Relaxed surfaces of CaCu2O2 (I41/amd)

Miller indices refer to the conventional cell with roughly a = 5.2 Å, c = 9.6 Å. A slab's termination, or an adsorbate's site, needn't be the most stable one. Unless it was free, the lattice is the bulk crystal's, which may come from another functional.

A (100) slab (16 Ca, 32 Cu and 32 O atoms), relaxed in r2SCAN:
80
Lattice="9.4837 0 0 0 10.4946 0 0 0 25.5146" pbc="T T F"
Cu 6.637 3.804 8.153
Cu 2.847 6.69 8.153
O 8.388 4.161 8.684
Cu 4.742 5.247 8.722
O 1.096 6.333 8.684
Cu 4.742 0 8.85
O 0.967 1.332 8.809
Cu 4.675 2.633 8.776
Cu 4.809 7.862 8.776
O 8.516 9.163 8.809
Ca 8.226 1.052 8.917
Ca 1.144 3.836 8.866
Ca 8.34 6.658 8.866
Ca 1.258 9.443 8.917
O 5.963 1.359 8.985
O 3.447 3.969 8.968
O 6.037 6.525 8.968
O 3.52 9.135 8.985
Cu 2.354 1.385 9.997
Cu 7.13 9.109 9.997
Cu 7.471 3.997 10.354
Cu 2.013 6.497 10.354
O 3.638 1.468 11.323
O 5.846 9.026 11.323
O 8.165 1.278 11.417
Ca 5.901 1.429 11.433
Cu 9.435 2.612 11.425
Ca 3.568 3.987 11.43
Ca 5.916 6.508 11.43
Cu 0.049 7.882 11.425
Ca 3.582 9.066 11.433
O 1.318 9.217 11.417
Cu 0 0 11.463
O 1.266 3.906 11.477
O 5.916 3.971 11.469
Cu 0 5.247 11.475
O 3.568 6.524 11.469
O 8.218 6.588 11.477
Cu 2.369 1.327 12.643
Cu 7.114 9.167 12.643
Cu 7.111 3.92 12.871
Cu 2.372 6.575 12.871
Cu 4.742 0 14.039
O 1.174 1.276 14.045
O 6.008 1.341 14.038
O 3.476 9.154 14.038
O 8.31 9.218 14.045
Ca 8.31 1.261 14.085
Cu 4.693 2.635 14.09
Ca 1.159 3.819 14.082
O 3.423 3.97 14.098
Cu 4.742 5.247 14.052
O 6.06 6.525 14.098
Ca 8.324 6.676 14.082
Cu 4.791 7.86 14.09
Ca 1.174 9.234 14.085
O 8.38 3.779 14.192
O 1.104 6.716 14.192
Cu 2.729 1.25 15.161
Cu 6.755 9.245 15.161
Cu 7.095 3.862 15.517
Cu 2.388 6.633 15.517
O 8.189 1.278 16.547
O 1.221 3.888 16.529
O 8.262 6.607 16.529
O 1.295 9.217 16.547
Ca 5.886 1.411 16.648
Ca 3.484 4.196 16.597
Ca 6 6.299 16.597
Ca 3.598 9.084 16.648
Cu 9.417 2.615 16.738
O 5.709 3.916 16.705
Cu 0 5.247 16.665
O 3.775 6.579 16.705
Cu 0.067 7.88 16.738
Cu 0 0 16.792
O 3.646 1.086 16.83
O 5.838 9.409 16.83
Cu 1.895 1.443 17.362
Cu 7.589 9.052 17.362

A (100) slab (8 Ca, 16 Cu and 16 O atoms), relaxed in r2SCAN with the first 20 atoms held:
40
Lattice="5.2473 0 0 0 9.4837 0 0 0 24.2028" pbc="T T F"
Cu 3.935 2.371 10.134
Cu 1.312 7.113 10.134
Cu 0 0 11.445
Cu 2.624 0 11.445
O 1.312 1.289 11.445
Ca 1.312 3.556 11.445
O 3.935 3.66 11.445
O 1.312 5.824 11.445
Ca 3.935 5.927 11.445
O 3.935 8.195 11.445
Cu 3.935 2.371 12.757
Cu 1.312 7.113 12.757
O 3.935 1.082 14.069
Ca 1.312 1.185 14.069
O 1.312 3.453 14.069
Cu 0 4.742 14.069
Cu 2.624 4.742 14.069
O 3.935 6.03 14.069
Ca 3.935 8.298 14.069
O 1.312 8.401 14.069
Cu 3.935 2.833 7.826
Cu 1.312 6.651 7.826
Cu 0 4.742 8.646
Cu 2.624 4.742 8.646
O 3.935 1.128 8.679
O 1.312 8.356 8.679
Ca 1.312 1.183 8.949
O 1.312 3.466 8.904
O 3.935 6.018 8.904
Ca 3.935 8.301 8.949
Cu 3.935 2.371 15.437
Cu 1.312 7.112 15.437
O 1.312 1.26 16.437
O 3.935 8.224 16.437
Cu 0 0 16.605
Cu 2.624 0 16.605
Ca 1.312 3.548 16.624
O 3.935 3.718 16.637
O 1.312 5.765 16.637
Ca 3.935 5.935 16.624
